Relaxed structures: Im-3m Na(110) on P63/mmc Tb(10-10)

10 cells of Na(110) on 6 of Tb(10-10), with [1-1-5] along [1-210]; the film is strained by +1.6% and −2.2% in the plane and +0.7% along its normal. The learned potential PET-MAD placed the film on the substrate, for up to three pairs of terminations. DFT then relaxed up to 6 Å on each side of the interface, with the rest of the substrate held and the rest of the film rigid, and the same atoms of each slab alone.

The interface (Na40Tb48), relaxed in r2SCAN+rVV10:
88
Lattice="-10.9084 0 0 -3.6361 -11.2644 0 0 0 35.84" pbc="T T F"
Tb -12.741 -7.041 6.89
Tb -9.105 -7.041 6.89
Tb -5.469 -7.041 6.89
Tb -9.105 -1.409 6.89
Tb -5.469 -1.409 6.89
Tb -1.833 -1.409 6.89
Tb -10.924 -9.861 7.977
Tb -7.287 -9.861 7.977
Tb -3.651 -9.861 7.977
Tb -10.924 -4.229 7.977
Tb -7.287 -4.229 7.977
Tb -3.651 -4.229 7.977
Tb -10.916 -7.042 9.949
Tb -7.28 -7.042 9.949
Tb -3.643 -7.042 9.949
Tb -10.916 -1.41 9.949
Tb -7.28 -1.41 9.949
Tb -3.643 -1.41 9.949
Tb -12.729 -9.859 11.023
Tb -9.093 -9.859 11.023
Tb -5.457 -9.859 11.023
Tb -9.093 -4.227 11.023
Tb -5.457 -4.227 11.023
Tb -1.821 -4.227 11.023
Tb -12.725 -7.05 13.142
Tb -9.093 -7.037 13.151
Tb -5.456 -7.044 13.181
Tb -9.087 -1.416 13.194
Tb -5.455 -1.425 13.179
Tb -1.815 -1.39 13.176
Tb -10.875 -9.895 14.188
Tb -3.597 -9.858 14.192
Tb -7.262 -9.847 14.184
Tb -10.946 -4.194 14.183
Tb -7.303 -4.238 14.196
Tb -3.642 -4.231 14.172
Tb -10.909 -7.043 16.11
Tb -7.286 -7.049 16.249
Tb -3.624 -7.04 16.205
Tb -3.628 -1.412 16.197
Tb -10.902 -1.387 16.289
Tb -7.261 -1.438 16.293
Tb -5.406 -9.809 17.125
Tb -5.48 -4.284 17.121
Tb -9.046 -9.877 17.186
Tb -12.642 -9.819 17.179
Tb -9.173 -4.263 17.162
Tb -1.858 -4.216 17.183
Na -10.803 -7.089 19.544
Na -9.049 -1.471 19.624
Na -1.961 -0.956 19.649
Na -5.149 -1.95 19.675
Na -3.821 -6.154 19.811
Na -6.99 -8.138 19.912
Na -7.598 -4.781 20.302
Na -10.35 -10.322 20.427
Na -3.221 -9.483 20.372
Na -11.431 -3.909 20.437
Na -7.662 -11.009 22.827
Na -3.125 -3.188 22.851
Na -8.93 -7.667 22.995
Na -12.776 -6.551 22.966
Na -7.005 -1.994 22.982
Na -11.048 -0.962 22.996
Na -5.844 -5.452 23.147
Na -4.936 -8.759 23.196
Na -11.904 -9.925 23.316
Na -9.775 -4.289 23.286
Na -9.756 -10.484 26.135
Na -13.755 -9.357 26.135
Na -6.847 -8.231 26.135
Na -10.846 -7.104 26.135
Na -3.938 -5.978 26.135
Na -7.938 -4.851 26.135
Na -11.937 -3.725 26.135
Na -5.029 -2.599 26.135
Na -9.028 -1.472 26.135
Na -2.12 -0.346 26.135
Na -7.755 -11.043 29.11
Na -11.755 -9.916 29.11
Na -4.847 -8.79 29.11
Na -8.846 -7.663 29.11
Na -12.846 -6.537 29.11
Na -5.937 -5.411 29.11
Na -9.937 -4.284 29.11
Na -3.028 -3.158 29.11
Na -7.028 -2.031 29.11
Na -11.028 -0.905 29.11

The strained slab of Im-3m Na(110) alone (Na40), relaxed in r2SCAN+rVV10:
40
Lattice="-10.9084 0 0 -3.6361 -11.2644 0 0 0 22.4" pbc="T T F"
Na -9.741 -10.49 6.826
Na -13.737 -9.366 6.812
Na -6.848 -8.207 6.819
Na -10.847 -7.102 6.778
Na -3.947 -5.991 6.764
Na -7.946 -4.859 6.782
Na -11.971 -3.72 6.799
Na -5.044 -2.62 6.795
Na -9.03 -1.488 6.779
Na -2.126 -0.334 6.82
Na -7.756 -11.042 9.741
Na -11.763 -9.921 9.739
Na -4.845 -8.79 9.729
Na -8.863 -7.67 9.72
Na -12.854 -6.525 9.689
Na -5.954 -5.42 9.703
Na -9.943 -4.281 9.71
Na -3.043 -3.159 9.724
Na -7.032 -2.027 9.717
Na -11.037 -0.91 9.711
Na -9.745 -10.481 12.661
Na -13.745 -9.354 12.661
Na -6.836 -8.228 12.661
Na -10.836 -7.102 12.661
Na -3.927 -5.975 12.661
Na -7.927 -4.849 12.661
Na -11.927 -3.722 12.661
Na -5.018 -2.596 12.661
Na -9.018 -1.469 12.661
Na -2.109 -0.343 12.661
Na -7.745 -11.04 15.636
Na -11.745 -9.914 15.636
Na -4.836 -8.787 15.636
Na -8.836 -7.661 15.636
Na -12.836 -6.534 15.636
Na -5.927 -5.408 15.636
Na -9.927 -4.281 15.636
Na -3.018 -3.155 15.636
Na -7.018 -2.029 15.636
Na -11.018 -0.902 15.636
